Relaxed crystal structures

BaAl4Se7 (Pc), relaxed in r2SCAN+rVV10:
{"group": "Pc", "cell": {"a": 7.651, "b": 6.531, "c": 14.699, "beta": 121.2}, "sites": [["Ba", "2a", 0, 0.1453, 0], ["Al", "2a", 0.075, 0.3449, 0.3192], ["Al", "2a", 0.3306, 0.1348, 0.8217], ["Al", "2a", 0.5595, 0.3375, 0.3059], ["Al", "2a", 0.5661, 0.4887, 0.0453], ["Se", "2a", 0.0035, -0.0003, 0.268], ["Se", "2a", 0.2402, 0.3938, 0.5034], ["Se", "2a", 0.241, 0.4791, 0.7398], ["Se", "2a", 0.4712, 0.0124, 0.2262], ["Se", "2a", 0.5605, 0.1369, 0.007], ["Se", "2a", 0.7489, 0.4754, 0.741], ["Se", "2a", 0.7791, 0.3508, 0.4921]]}

BaAl4Se7 (Pc), relaxed in PBEsol:
{"group": "Pc", "cell": {"a": 7.626, "b": 6.499, "c": 14.646, "beta": 121.21}, "sites": [["Ba", "2a", 0, 0.1505, 0], ["Al", "2a", 0.0763, 0.3472, 0.3223], ["Al", "2a", 0.3317, 0.1308, 0.8239], ["Al", "2a", 0.5595, 0.3387, 0.3056], ["Al", "2a", 0.5687, 0.4849, 0.0448], ["Se", "2a", 0.0018, -0.0017, 0.2733], ["Se", "2a", 0.2425, 0.401, 0.5075], ["Se", "2a", 0.2397, 0.4763, 0.7403], ["Se", "2a", 0.4636, 0.0139, 0.2222], ["Se", "2a", 0.5717, 0.1295, 0.0098], ["Se", "2a", 0.7497, 0.4694, 0.7415], ["Se", "2a", 0.7859, 0.3524, 0.4929]]}

CsAg3Se2 (C2/m), relaxed in r2SCAN:
{"group": "C2/m", "cell": {"a": 16.731, "b": 4.428, "c": 9.255, "beta": 112.22}, "sites": [["Cs", "4i", 0.1362, 0, 0.0461], ["Ag", "4i", 0.0585, 0, 0.4065], ["Ag", "4i", 0.3109, 0, 0.5595], ["Ag", "4i", 0.4117, 0, 0.3653], ["Se", "4i", 0.1946, 0, 0.6862], ["Se", "4i", 0.4768, 0, 0.7701]]}
